Relaxed structures from a DFT study of an adlayer of NH2 on Co/Si-terminated CoSi2(110)

They can include metastable forms and reference structures, such as a clean host or a free molecule. Learned potentials proposed many of the starting structures, and made any amorphous part.

A slab (Co30H2NSi60), relaxed in rev-vdW-DF2 with the first 54 atoms held:
93
Lattice="11.3475 0 0 -3.7825 10.6985 0 0 0 25" pbc="T T F"
Co 0 0 6
Si 6.935 0.446 6
Si 9.456 1.337 6
Co 5.043 1.783 6
Si 0.63 2.229 6
Si 3.152 3.12 6
Co -1.261 3.566 6
Si 5.674 4.012 6
Si 8.195 4.904 6
Co 3.783 5.349 6
Si -0.63 5.795 6
Si 1.891 6.687 6
Co -2.522 7.132 6
Si 4.413 7.578 6
Si 6.935 8.47 6
Co 2.522 8.915 6
Si -1.891 9.361 6
Si 0.63 10.253 6
Si 1.261 0.446 7.891
Co 8.195 0.892 7.891
Si 3.783 1.337 7.891
Si 6.304 2.229 7.891
Co 1.891 2.675 7.891
Si 8.826 3.12 7.891
Si 0 4.012 7.891
Co 6.935 4.458 7.891
Si 2.522 4.904 7.891
Si 5.043 5.795 7.891
Co 0.63 6.241 7.891
Si 7.565 6.687 7.891
Si -1.261 7.578 7.891
Co 5.674 8.024 7.891
Si 1.261 8.47 7.891
Si 3.782 9.361 7.891
Co -0.63 9.807 7.891
Si 6.304 10.253 7.891
Co 0 0 9.783
Si 6.935 0.446 9.783
Si 9.456 1.337 9.783
Co 5.043 1.783 9.783
Si 0.63 2.229 9.783
Si 3.152 3.12 9.783
Co -1.261 3.566 9.783
Si 5.674 4.012 9.783
Si 8.195 4.904 9.783
Co 3.783 5.349 9.783
Si -0.63 5.795 9.783
Si 1.891 6.687 9.783
Co -2.522 7.132 9.783
Si 4.413 7.578 9.783
Si 6.935 8.47 9.783
Co 2.522 8.915 9.783
Si -1.891 9.361 9.783
Si 0.63 10.253 9.783
Co 8.201 0.892 11.625
Co 1.884 2.668 11.614
Co 0.649 6.268 11.634
Co -0.637 9.81 11.617
Si 1.252 0.442 11.699
Si 3.789 1.342 11.696
Si 6.289 2.225 11.687
Si 8.86 3.114 11.707
Si 0 4.028 11.688
Co 6.953 4.443 11.661
Si 2.506 4.896 11.667
Si 5.057 5.754 11.655
Si 7.574 6.681 11.681
Si -1.257 7.58 11.685
Si 1.286 8.502 11.738
Si 3.749 9.377 11.71
Si 6.312 10.276 11.698
Co 5.636 8.024 11.761
Si 7.071 8.507 13.445
Si 6.962 0.567 13.52
Si 0.684 2.253 13.54
Si 3.123 3.094 13.541
Si 5.62 4.012 13.512
Si 8.241 4.915 13.499
Co 3.744 5.326 13.507
Si 4.364 7.472 13.539
Si 0.574 10.243 13.53
Co 0.014 0.025 13.578
Si 9.435 1.328 13.564
Co 5.036 1.777 13.575
Co -1.226 3.564 13.571
Si -0.568 5.801 13.557
Si 1.863 6.699 13.574
Co -2.483 7.129 13.552
Si -1.838 9.387 13.565
Co 2.51 9.042 13.664
N 4.013 8.539 14.953
H 4.67 9.292 15.186
H 3.688 8.075 15.805

A slab (Co30H2NSi60), relaxed in rev-vdW-DF2 with the first 54 atoms held:
93
Lattice="11.3475 0 0 -3.7825 10.6985 0 0 0 25" pbc="T T F"
Co 0 0 6
Si 6.935 0.446 6
Si 9.456 1.337 6
Co 5.043 1.783 6
Si 0.63 2.229 6
Si 3.152 3.12 6
Co -1.261 3.566 6
Si 5.674 4.012 6
Si 8.195 4.904 6
Co 3.783 5.349 6
Si -0.63 5.795 6
Si 1.891 6.687 6
Co -2.522 7.132 6
Si 4.413 7.578 6
Si 6.935 8.47 6
Co 2.522 8.915 6
Si -1.891 9.361 6
Si 0.63 10.253 6
Si 1.261 0.446 7.891
Co 8.195 0.892 7.891
Si 3.783 1.337 7.891
Si 6.304 2.229 7.891
Co 1.891 2.675 7.891
Si 8.826 3.12 7.891
Si 0 4.012 7.891
Co 6.935 4.458 7.891
Si 2.522 4.904 7.891
Si 5.043 5.795 7.891
Co 0.63 6.241 7.891
Si 7.565 6.687 7.891
Si -1.261 7.578 7.891
Co 5.674 8.024 7.891
Si 1.261 8.47 7.891
Si 3.782 9.361 7.891
Co -0.63 9.807 7.891
Si 6.304 10.253 7.891
Co 0 0 9.783
Si 6.935 0.446 9.783
Si 9.456 1.337 9.783
Co 5.043 1.783 9.783
Si 0.63 2.229 9.783
Si 3.152 3.12 9.783
Co -1.261 3.566 9.783
Si 5.674 4.012 9.783
Si 8.195 4.904 9.783
Co 3.783 5.349 9.783
Si -0.63 5.795 9.783
Si 1.891 6.687 9.783
Co -2.522 7.132 9.783
Si 4.413 7.578 9.783
Si 6.935 8.47 9.783
Co 2.522 8.915 9.783
Si -1.891 9.361 9.783
Si 0.63 10.253 9.783
Co 8.196 0.892 11.636
Co 1.894 2.668 11.633
Co 6.942 4.451 11.639
Co 5.666 8.03 11.639
Co -0.633 9.813 11.633
Si 1.251 0.442 11.705
Si 3.793 1.341 11.705
Si 6.292 2.224 11.697
Si 8.826 3.121 11.677
Si 0.006 4.004 11.699
Si 2.526 4.891 11.702
Si 5.049 5.801 11.678
Co 0.63 6.241 11.673
Si 7.559 6.681 11.678
Si -1.266 7.591 11.703
Si 1.255 8.479 11.7
Si 3.782 9.361 11.677
Si 6.317 10.257 11.697
Si 6.942 0.469 13.532
Si 9.45 1.314 13.532
Si 0.641 2.247 13.544
Si 3.134 3.125 13.543
Co 10.057 3.533 13.531
Si 5.701 4.002 13.533
Co 3.833 5.343 13.533
Si -0.695 5.774 13.506
Si 1.956 6.708 13.505
Co 8.775 7.139 13.534
Si 6.906 8.479 13.534
Co 2.552 8.95 13.532
Si -1.872 9.357 13.544
Si 0.618 10.234 13.545
Co 5.043 1.784 13.578
Si 8.189 4.898 13.582
Si 4.42 7.584 13.583
Co -3.781 10.696 13.578
N 0.631 6.241 14.833
H 0.909 5.451 15.43
H 0.353 7.03 15.432

A slab (Co30H8N4Si60), relaxed in rev-vdW-DF2 with the first 54 atoms held:
102
Lattice="11.3475 0 0 -3.7825 10.6985 0 0 0 25" pbc="T T F"
Co 0 0 6
Si 6.935 0.446 6
Si 9.456 1.337 6
Co 5.043 1.783 6
Si 0.63 2.229 6
Si 3.152 3.12 6
Co -1.261 3.566 6
Si 5.674 4.012 6
Si 8.195 4.904 6
Co 3.783 5.349 6
Si -0.63 5.795 6
Si 1.891 6.687 6
Co -2.522 7.132 6
Si 4.413 7.578 6
Si 6.935 8.47 6
Co 2.522 8.915 6
Si -1.891 9.361 6
Si 0.63 10.253 6
Si 1.261 0.446 7.891
Co 8.195 0.892 7.891
Si 3.783 1.337 7.891
Si 6.304 2.229 7.891
Co 1.891 2.675 7.891
Si 8.826 3.12 7.891
Si 0 4.012 7.891
Co 6.935 4.458 7.891
Si 2.522 4.904 7.891
Si 5.043 5.795 7.891
Co 0.63 6.241 7.891
Si 7.565 6.687 7.891
Si -1.261 7.578 7.891
Co 5.674 8.024 7.891
Si 1.261 8.47 7.891
Si 3.782 9.361 7.891
Co -0.63 9.807 7.891
Si 6.304 10.253 7.891
Co 0 0 9.783
Si 6.935 0.446 9.783
Si 9.456 1.337 9.783
Co 5.043 1.783 9.783
Si 0.63 2.229 9.783
Si 3.152 3.12 9.783
Co -1.261 3.566 9.783
Si 5.674 4.012 9.783
Si 8.195 4.904 9.783
Co 3.783 5.349 9.783
Si -0.63 5.795 9.783
Si 1.891 6.687 9.783
Co -2.522 7.132 9.783
Si 4.413 7.578 9.783
Si 6.935 8.47 9.783
Co 2.522 8.915 9.783
Si -1.891 9.361 9.783
Si 0.63 10.253 9.783
Si 1.295 0.415 11.623
Co 6.951 4.453 11.61
Si 5.055 5.764 11.645
Co 0.641 6.253 11.611
Co -0.624 9.811 11.647
Si 6.286 10.29 11.641
Co 8.173 0.911 11.747
Si 3.801 1.356 11.702
Si 6.276 2.252 11.68
Co 1.846 2.685 11.705
Si 8.866 3.144 11.718
Si -0.029 4.032 11.694
Si 2.514 4.927 11.667
Si 7.604 6.682 11.701
Si -1.276 7.579 11.703
Si 1.272 8.484 11.701
Si 3.786 9.332 11.656
Co 5.688 8.014 11.78
Si 3.223 3.146 13.424
Co 0.052 0.004 13.484
Si 6.844 0.426 13.469
Si 9.585 1.357 13.496
Si 0.682 2.143 13.545
Si 5.681 4.136 13.507
Si 8.186 4.821 13.492
Co 3.766 5.351 13.527
Si -0.567 5.9 13.496
Si 4.316 7.509 13.492
Si 7.028 8.554 13.483
Si 0.612 10.268 13.533
Co 5.053 1.909 13.621
Si 1.867 6.673 13.562
Co -2.483 7.042 13.642
Co 2.486 8.977 13.572
Si -1.86 9.371 13.576
Co -1.24 3.666 13.661
N 6.53 1.415 14.949
N 7.358 7.532 14.942
N 3.997 8.558 14.936
N 0.266 3.209 14.954
H 7.177 2.168 15.206
H 0.907 3.974 15.192
H 6.723 6.763 15.185
H 4.653 9.308 15.176
H 6.192 0.919 15.777
H -0.034 2.719 15.8
H 7.679 8.022 15.78
H 3.669 8.084 15.78

A slab (Co30H8N4Si60), relaxed in rev-vdW-DF2 with the first 54 atoms held:
102
Lattice="11.3475 0 0 -3.7825 10.6985 0 0 0 25" pbc="T T F"
Co 0 0 6
Si 6.935 0.446 6
Si 9.456 1.337 6
Co 5.043 1.783 6
Si 0.63 2.229 6
Si 3.152 3.12 6
Co -1.261 3.566 6
Si 5.674 4.012 6
Si 8.195 4.904 6
Co 3.783 5.349 6
Si -0.63 5.795 6
Si 1.891 6.687 6
Co -2.522 7.132 6
Si 4.413 7.578 6
Si 6.935 8.47 6
Co 2.522 8.915 6
Si -1.891 9.361 6
Si 0.63 10.253 6
Si 1.261 0.446 7.891
Co 8.195 0.892 7.891
Si 3.783 1.337 7.891
Si 6.304 2.229 7.891
Co 1.891 2.675 7.891
Si 8.826 3.12 7.891
Si 0 4.012 7.891
Co 6.935 4.458 7.891
Si 2.522 4.904 7.891
Si 5.043 5.795 7.891
Co 0.63 6.241 7.891
Si 7.565 6.687 7.891
Si -1.261 7.578 7.891
Co 5.674 8.024 7.891
Si 1.261 8.47 7.891
Si 3.782 9.361 7.891
Co -0.63 9.807 7.891
Si 6.304 10.253 7.891
Co 0 0 9.783
Si 6.935 0.446 9.783
Si 9.456 1.337 9.783
Co 5.043 1.783 9.783
Si 0.63 2.229 9.783
Si 3.152 3.12 9.783
Co -1.261 3.566 9.783
Si 5.674 4.012 9.783
Si 8.195 4.904 9.783
Co 3.783 5.349 9.783
Si -0.63 5.795 9.783
Si 1.891 6.687 9.783
Co -2.522 7.132 9.783
Si 4.413 7.578 9.783
Si 6.935 8.47 9.783
Co 2.522 8.915 9.783
Si -1.891 9.361 9.783
Si 0.63 10.253 9.783
Si 1.267 0.415 11.635
Co 8.207 0.914 11.598
Si 2.504 4.899 11.647
Si 5.043 5.792 11.608
Co -0.612 9.805 11.623
Si 3.835 1.333 11.716
Si 6.292 2.229 11.684
Co 1.888 2.653 11.738
Si 8.858 3.128 11.713
Si 0.01 3.984 11.653
Co 6.93 4.453 11.741
Co 0.616 6.266 11.727
Si 7.586 6.72 11.693
Si -1.282 7.604 11.672
Co 5.621 8.029 11.714
Si 1.3 8.51 11.722
Si 3.754 9.374 11.693
Si 6.293 10.272 11.666
Si 7.002 8.484 13.44
Si 7.034 0.478 13.462
Si 0.6 2.133 13.53
Si 3.267 3.127 13.485
Si 8.288 4.979 13.468
Co 3.777 5.341 13.486
Si -0.656 5.79 13.486
Si 2.001 6.732 13.483
Si -1.894 9.5 13.488
Si 0.614 10.25 13.51
Co 7.543 10.697 13.512
Si 9.43 1.332 13.585
Co -1.248 3.639 13.583
Si 5.64 4.131 13.558
Co -2.488 7.265 13.631
Si 4.48 7.453 13.577
Co 5.13 1.714 13.652
Co 2.533 9.014 13.664
N -0.994 6.805 14.945
N 5.975 3.028 14.96
N 0.236 3.192 14.953
N 4.017 8.524 14.971
H 6.953 2.843 15.21
H 0.917 3.918 15.201
H -0.347 7.562 15.191
H 4.653 9.288 15.228
H -0.088 2.706 15.792
H 5.416 3.206 15.798
H -1.324 6.319 15.782
H 3.705 8.023 15.806

A slab (Co30H8N4Si60), relaxed in rev-vdW-DF2 with the first 54 atoms held:
102
Lattice="11.3475 0 0 -3.7825 10.6985 0 0 0 25" pbc="T T F"
Co 0 0 6
Si 6.935 0.446 6
Si 9.456 1.337 6
Co 5.043 1.783 6
Si 0.63 2.229 6
Si 3.152 3.12 6
Co -1.261 3.566 6
Si 5.674 4.012 6
Si 8.195 4.904 6
Co 3.783 5.349 6
Si -0.63 5.795 6
Si 1.891 6.687 6
Co -2.522 7.132 6
Si 4.413 7.578 6
Si 6.935 8.47 6
Co 2.522 8.915 6
Si -1.891 9.361 6
Si 0.63 10.253 6
Si 1.261 0.446 7.891
Co 8.195 0.892 7.891
Si 3.783 1.337 7.891
Si 6.304 2.229 7.891
Co 1.891 2.675 7.891
Si 8.826 3.12 7.891
Si 0 4.012 7.891
Co 6.935 4.458 7.891
Si 2.522 4.904 7.891
Si 5.043 5.795 7.891
Co 0.63 6.241 7.891
Si 7.565 6.687 7.891
Si -1.261 7.578 7.891
Co 5.674 8.024 7.891
Si 1.261 8.47 7.891
Si 3.782 9.361 7.891
Co -0.63 9.807 7.891
Si 6.304 10.253 7.891
Co 0 0 9.783
Si 6.935 0.446 9.783
Si 9.456 1.337 9.783
Co 5.043 1.783 9.783
Si 0.63 2.229 9.783
Si 3.152 3.12 9.783
Co -1.261 3.566 9.783
Si 5.674 4.012 9.783
Si 8.195 4.904 9.783
Co 3.783 5.349 9.783
Si -0.63 5.795 9.783
Si 1.891 6.687 9.783
Co -2.522 7.132 9.783
Si 4.413 7.578 9.783
Si 6.935 8.47 9.783
Co 2.522 8.915 9.783
Si -1.891 9.361 9.783
Si 0.63 10.253 9.783
Si 3.782 1.376 11.65
Si 8.812 3.137 11.643
Si 2.5 4.931 11.63
Co 0.6 6.233 11.615
Si 7.556 6.709 11.636
Co 5.67 8.031 11.6
Si 1.239 0.414 11.698
Co 8.2 0.863 11.739
Si 6.284 2.206 11.698
Co 1.897 2.667 11.736
Si -0.032 4.001 11.701
Co 6.944 4.454 11.733
Si 5.034 5.804 11.669
Si -1.263 7.57 11.672
Si 1.297 8.434 11.691
Si 3.751 9.307 11.729
Co -0.582 9.813 11.72
Si 6.327 10.235 11.679
Si -1.97 9.347 13.44
Si 6.837 0.398 13.491
Si 9.483 1.342 13.489
Si 0.526 2.192 13.464
Si 3.134 3.228 13.546
Si 5.564 3.997 13.479
Si 8.201 5.001 13.54
Co 3.76 5.382 13.521
Si 1.841 6.554 13.498
Co -2.518 7.139 13.522
Si 4.473 7.587 13.52
Si 6.921 8.351 13.488
Si 0.686 10.24 13.491
Co 5.016 1.715 13.585
Co 10.051 3.502 13.567
Si -0.638 5.799 13.552
Co 7.542 10.586 13.64
Co 2.529 8.765 13.671
N 3.53 2.143 14.946
N 9.833 0.349 14.96
N 8.594 3.94 14.958
N 1.009 9.237 14.961
H 2.856 1.408 15.187
H 7.921 3.212 15.22
H 0.364 8.479 15.207
H 5.419 10.279 15.212
H 10.153 0.851 15.791
H 3.856 2.617 15.791
H 8.938 4.427 15.789
H 1.321 9.738 15.797

A slab (Co30H8N4Si60), relaxed in rev-vdW-DF2 with the first 54 atoms held:
102
Lattice="11.3475 0 0 -3.7825 10.6985 0 0 0 25" pbc="T T F"
Co 0 0 6
Si 6.935 0.446 6
Si 9.456 1.337 6
Co 5.043 1.783 6
Si 0.63 2.229 6
Si 3.152 3.12 6
Co -1.261 3.566 6
Si 5.674 4.012 6
Si 8.195 4.904 6
Co 3.783 5.349 6
Si -0.63 5.795 6
Si 1.891 6.687 6
Co -2.522 7.132 6
Si 4.413 7.578 6
Si 6.935 8.47 6
Co 2.522 8.915 6
Si -1.891 9.361 6
Si 0.63 10.253 6
Si 1.261 0.446 7.891
Co 8.195 0.892 7.891
Si 3.783 1.337 7.891
Si 6.304 2.229 7.891
Co 1.891 2.675 7.891
Si 8.826 3.12 7.891
Si 0 4.012 7.891
Co 6.935 4.458 7.891
Si 2.522 4.904 7.891
Si 5.043 5.795 7.891
Co 0.63 6.241 7.891
Si 7.565 6.687 7.891
Si -1.261 7.578 7.891
Co 5.674 8.024 7.891
Si 1.261 8.47 7.891
Si 3.782 9.361 7.891
Co -0.63 9.807 7.891
Si 6.304 10.253 7.891
Co 0 0 9.783
Si 6.935 0.446 9.783
Si 9.456 1.337 9.783
Co 5.043 1.783 9.783
Si 0.63 2.229 9.783
Si 3.152 3.12 9.783
Co -1.261 3.566 9.783
Si 5.674 4.012 9.783
Si 8.195 4.904 9.783
Co 3.783 5.349 9.783
Si -0.63 5.795 9.783
Si 1.891 6.687 9.783
Co -2.522 7.132 9.783
Si 4.413 7.578 9.783
Si 6.935 8.47 9.783
Co 2.522 8.915 9.783
Si -1.891 9.361 9.783
Si 0.63 10.253 9.783
Si 1.294 0.417 11.617
Co 6.937 4.463 11.599
Co 0.628 6.235 11.599
Si 6.271 10.282 11.617
Co 8.152 0.891 11.745
Si 3.794 1.385 11.664
Si 6.293 2.247 11.676
Co 1.866 2.689 11.73
Si 8.844 3.138 11.705
Si -0.034 4.015 11.702
Si 2.534 4.918 11.678
Si 5.031 5.781 11.678
Si 7.599 6.684 11.701
Si -1.279 7.561 11.705
Co 5.699 8.01 11.73
Si 1.272 8.452 11.676
Si 3.771 9.313 11.664
Co -0.587 9.808 11.745
Co 0 0 13.466
Si 6.947 0.314 13.545
Si 9.561 1.361 13.487
Si 0.663 2.133 13.535
Si 3.27 3.12 13.459
Si 5.708 4.126 13.525
Si 8.154 4.806 13.504
Si -0.59 5.892 13.504
Si 1.856 6.572 13.525
Si 4.294 7.579 13.459
Si 6.902 8.566 13.535
Si -1.996 9.338 13.487
Si 0.616 10.385 13.545
Co 5.111 1.859 13.608
Co 3.783 5.349 13.58
Co 2.453 8.839 13.608
Co -1.269 3.656 13.654
Co 8.834 7.043 13.653
N 6.605 1.455 14.932
N 0.241 3.2 14.941
N 7.324 7.498 14.941
N 0.96 9.243 14.932
H 7.268 2.222 15.1
H 0.297 8.476 15.1
H 0.884 3.964 15.18
H 6.681 6.733 15.18
H 6.318 1.054 15.827
H -0.058 2.708 15.787
H 7.624 7.989 15.786
H 1.248 9.643 15.827

A slab (Co30H12N6Si60), relaxed in rev-vdW-DF2 with the first 54 atoms held:
108
Lattice="11.3475 0 0 -3.7825 10.6985 0 0 0 25" pbc="T T F"
Co 0 0 6
Si 6.935 0.446 6
Si 9.456 1.337 6
Co 5.043 1.783 6
Si 0.63 2.229 6
Si 3.152 3.12 6
Co -1.261 3.566 6
Si 5.674 4.012 6
Si 8.195 4.904 6
Co 3.783 5.349 6
Si -0.63 5.795 6
Si 1.891 6.687 6
Co -2.522 7.132 6
Si 4.413 7.578 6
Si 6.935 8.47 6
Co 2.522 8.915 6
Si -1.891 9.361 6
Si 0.63 10.253 6
Si 1.261 0.446 7.891
Co 8.195 0.892 7.891
Si 3.783 1.337 7.891
Si 6.304 2.229 7.891
Co 1.891 2.675 7.891
Si 8.826 3.12 7.891
Si 0 4.012 7.891
Co 6.935 4.458 7.891
Si 2.522 4.904 7.891
Si 5.043 5.795 7.891
Co 0.63 6.241 7.891
Si 7.565 6.687 7.891
Si -1.261 7.578 7.891
Co 5.674 8.024 7.891
Si 1.261 8.47 7.891
Si 3.782 9.361 7.891
Co -0.63 9.807 7.891
Si 6.304 10.253 7.891
Co 0 0 9.783
Si 6.935 0.446 9.783
Si 9.456 1.337 9.783
Co 5.043 1.783 9.783
Si 0.63 2.229 9.783
Si 3.152 3.12 9.783
Co -1.261 3.566 9.783
Si 5.674 4.012 9.783
Si 8.195 4.904 9.783
Co 3.783 5.349 9.783
Si -0.63 5.795 9.783
Si 1.891 6.687 9.783
Co -2.522 7.132 9.783
Si 4.413 7.578 9.783
Si 6.935 8.47 9.783
Co 2.522 8.915 9.783
Si -1.891 9.361 9.783
Si 0.63 10.253 9.783
Si 3.786 1.35 11.64
Si 8.829 3.133 11.64
Si 2.525 4.916 11.64
Si 7.569 6.699 11.64
Si 1.264 8.482 11.64
Si 6.308 10.265 11.64
Si 1.242 0.419 11.686
Co 8.207 0.884 11.709
Si 6.285 2.202 11.686
Co 1.903 2.667 11.709
Si -0.019 3.985 11.686
Co 6.947 4.45 11.709
Si 5.025 5.768 11.686
Co 0.642 6.233 11.709
Si -1.28 7.551 11.686
Co 5.686 8.016 11.709
Si 3.764 9.334 11.686
Co -0.619 9.799 11.709
Si 6.856 0.421 13.472
Si 9.515 1.335 13.463
Si 0.552 2.204 13.472
Si 3.212 3.118 13.463
Si 5.595 3.987 13.472
Si 8.255 4.901 13.463
Si -0.709 5.77 13.472
Si 1.951 6.684 13.463
Si 4.334 7.554 13.472
Si 6.994 8.467 13.463
Si -1.97 9.336 13.472
Si 0.69 10.251 13.463
Co 5.04 1.709 13.569
Co 10.083 3.492 13.569
Co 3.779 5.275 13.569
Co 8.822 7.058 13.569
Co 2.518 8.841 13.569
Co 7.561 10.624 13.569
N 9.858 0.352 14.947
N 3.554 2.136 14.947
N 8.597 3.918 14.947
N 2.293 5.701 14.946
N 7.336 7.485 14.947
N 1.032 9.268 14.947
H 2.897 1.398 15.218
H 7.939 3.18 15.217
H 1.635 4.963 15.216
H 6.678 6.747 15.217
H 0.374 8.53 15.217
H 5.418 10.313 15.218
H 10.181 0.874 15.765
H 3.877 2.657 15.765
H 8.919 4.439 15.765
H 2.614 6.222 15.765
H 7.658 8.006 15.765
H 1.354 9.789 15.765

A slab (Co30H12N6Si60), relaxed in rev-vdW-DF2 with the first 54 atoms held:
108
Lattice="11.3475 0 0 -3.7825 10.6985 0 0 0 25" pbc="T T F"
Co 0 0 6
Si 6.935 0.446 6
Si 9.456 1.337 6
Co 5.043 1.783 6
Si 0.63 2.229 6
Si 3.152 3.12 6
Co -1.261 3.566 6
Si 5.674 4.012 6
Si 8.195 4.904 6
Co 3.783 5.349 6
Si -0.63 5.795 6
Si 1.891 6.687 6
Co -2.522 7.132 6
Si 4.413 7.578 6
Si 6.935 8.47 6
Co 2.522 8.915 6
Si -1.891 9.361 6
Si 0.63 10.253 6
Si 1.261 0.446 7.891
Co 8.195 0.892 7.891
Si 3.783 1.337 7.891
Si 6.304 2.229 7.891
Co 1.891 2.675 7.891
Si 8.826 3.12 7.891
Si 0 4.012 7.891
Co 6.935 4.458 7.891
Si 2.522 4.904 7.891
Si 5.043 5.795 7.891
Co 0.63 6.241 7.891
Si 7.565 6.687 7.891
Si -1.261 7.578 7.891
Co 5.674 8.024 7.891
Si 1.261 8.47 7.891
Si 3.782 9.361 7.891
Co -0.63 9.807 7.891
Si 6.304 10.253 7.891
Co 0 0 9.783
Si 6.935 0.446 9.783
Si 9.456 1.337 9.783
Co 5.043 1.783 9.783
Si 0.63 2.229 9.783
Si 3.152 3.12 9.783
Co -1.261 3.566 9.783
Si 5.674 4.012 9.783
Si 8.195 4.904 9.783
Co 3.783 5.349 9.783
Si -0.63 5.795 9.783
Si 1.891 6.687 9.783
Co -2.522 7.132 9.783
Si 4.413 7.578 9.783
Si 6.935 8.47 9.783
Co 2.522 8.915 9.783
Si -1.891 9.361 9.783
Si 0.63 10.253 9.783
Si 1.296 0.42 11.62
Si -0.003 3.981 11.646
Co 6.948 4.459 11.634
Si 2.505 4.942 11.627
Si 5.079 5.768 11.62
Si 3.78 9.329 11.646
Co -0.618 9.808 11.634
Si 6.288 10.292 11.627
Co 8.162 0.892 11.72
Si 3.816 1.349 11.715
Si 6.269 2.246 11.711
Co 1.902 2.682 11.742
Si 8.835 3.128 11.686
Co 0.597 6.241 11.72
Si 7.598 6.699 11.715
Si -1.296 7.596 11.71
Co 5.684 8.031 11.744
Si 1.27 8.477 11.685
Si 6.839 0.421 13.447
Si -0.727 5.773 13.446
Co 0.026 0.015 13.476
Si 9.555 1.323 13.474
Si 0.575 2.172 13.458
Si 3.232 3.207 13.454
Si 5.672 4.111 13.539
Si 8.199 4.837 13.513
Co 3.81 5.362 13.477
Si 1.991 6.67 13.473
Si 4.359 7.519 13.459
Si 7.014 8.559 13.454
Si -1.894 9.463 13.538
Si 0.635 10.183 13.512
Co 10.068 3.607 13.573
Co 2.503 8.953 13.573
Co 5.045 1.805 13.663
Co -2.52 7.158 13.663
N 0.247 3.218 14.906
N 4.026 8.562 14.908
N 6.579 1.342 14.974
N 3.501 2.245 14.959
N -0.982 6.699 14.971
N 7.287 7.601 14.962
H 0.9 3.975 15.136
H 4.677 9.318 15.143
H 2.887 1.459 15.197
H 7.209 2.111 15.225
H 6.675 6.815 15.206
H -0.351 7.469 15.216
H 6.285 0.812 15.798
H -0.053 2.729 15.752
H 3.785 2.765 15.792
H -1.272 6.172 15.798
H 3.724 8.07 15.752
H 7.575 8.124 15.792

A slab (Co30H12N6Si60), relaxed in rev-vdW-DF2 with the first 54 atoms held:
108
Lattice="11.3475 0 0 -3.7825 10.6985 0 0 0 25" pbc="T T F"
Co 0 0 6
Si 6.935 0.446 6
Si 9.456 1.337 6
Co 5.043 1.783 6
Si 0.63 2.229 6
Si 3.152 3.12 6
Co -1.261 3.566 6
Si 5.674 4.012 6
Si 8.195 4.904 6
Co 3.783 5.349 6
Si -0.63 5.795 6
Si 1.891 6.687 6
Co -2.522 7.132 6
Si 4.413 7.578 6
Si 6.935 8.47 6
Co 2.522 8.915 6
Si -1.891 9.361 6
Si 0.63 10.253 6
Si 1.261 0.446 7.891
Co 8.195 0.892 7.891
Si 3.783 1.337 7.891
Si 6.304 2.229 7.891
Co 1.891 2.675 7.891
Si 8.826 3.12 7.891
Si 0 4.012 7.891
Co 6.935 4.458 7.891
Si 2.522 4.904 7.891
Si 5.043 5.795 7.891
Co 0.63 6.241 7.891
Si 7.565 6.687 7.891
Si -1.261 7.578 7.891
Co 5.674 8.024 7.891
Si 1.261 8.47 7.891
Si 3.782 9.361 7.891
Co -0.63 9.807 7.891
Si 6.304 10.253 7.891
Co 0 0 9.783
Si 6.935 0.446 9.783
Si 9.456 1.337 9.783
Co 5.043 1.783 9.783
Si 0.63 2.229 9.783
Si 3.152 3.12 9.783
Co -1.261 3.566 9.783
Si 5.674 4.012 9.783
Si 8.195 4.904 9.783
Co 3.783 5.349 9.783
Si -0.63 5.795 9.783
Si 1.891 6.687 9.783
Co -2.522 7.132 9.783
Si 4.413 7.578 9.783
Si 6.935 8.47 9.783
Co 2.522 8.915 9.783
Si -1.891 9.361 9.783
Si 0.63 10.253 9.783
Co 8.176 0.876 11.605
Si 3.79 1.359 11.637
Si 2.514 4.932 11.629
Si 7.564 6.711 11.644
Si 6.286 10.279 11.632
Si 1.252 0.441 11.66
Si 6.291 2.212 11.688
Co 1.906 2.688 11.702
Si 8.85 3.087 11.68
Si -0.036 3.983 11.7
Co 6.97 4.445 11.724
Si 5.052 5.743 11.65
Co 0.631 6.237 11.722
Si -1.278 7.564 11.69
Si 1.268 8.492 11.664
Si 3.759 9.344 11.7
Co -0.619 9.817 11.732
Co 5.674 8.016 11.751
Si 0.548 2.208 13.43
Si 3.23 3.125 13.434
Si 0.737 10.273 13.449
Co 11.326 0.01 13.53
Si 6.933 0.516 13.512
Si 9.417 1.218 13.494
Si 5.595 4.024 13.49
Si 8.236 4.91 13.481
Si -0.725 5.748 13.474
Si 1.941 6.707 13.46
Si 4.365 7.487 13.46
Si 6.995 8.538 13.479
Si -1.99 9.348 13.483
Co 5.06 1.733 13.57
Co 10.062 3.446 13.637
Co 3.762 5.293 13.561
Co 8.824 7.069 13.571
Co 2.542 8.886 13.639
N 3.535 2.126 14.911
N 2.233 5.636 14.906
N 7.316 7.495 14.932
N 4.114 8.534 14.927
N 8.577 3.924 14.963
N 1.003 9.336 14.969
H 1.558 4.88 15.079
H 4.732 9.338 15.092
H 2.863 1.391 15.155
H 7.937 3.164 15.218
H 6.662 6.743 15.17
H 0.333 8.604 15.224
H 3.842 2.629 15.747
H 8.891 4.438 15.79
H 2.49 6.07 15.794
H 7.63 7.983 15.773
H 3.871 8.095 15.818
H 1.295 9.877 15.787
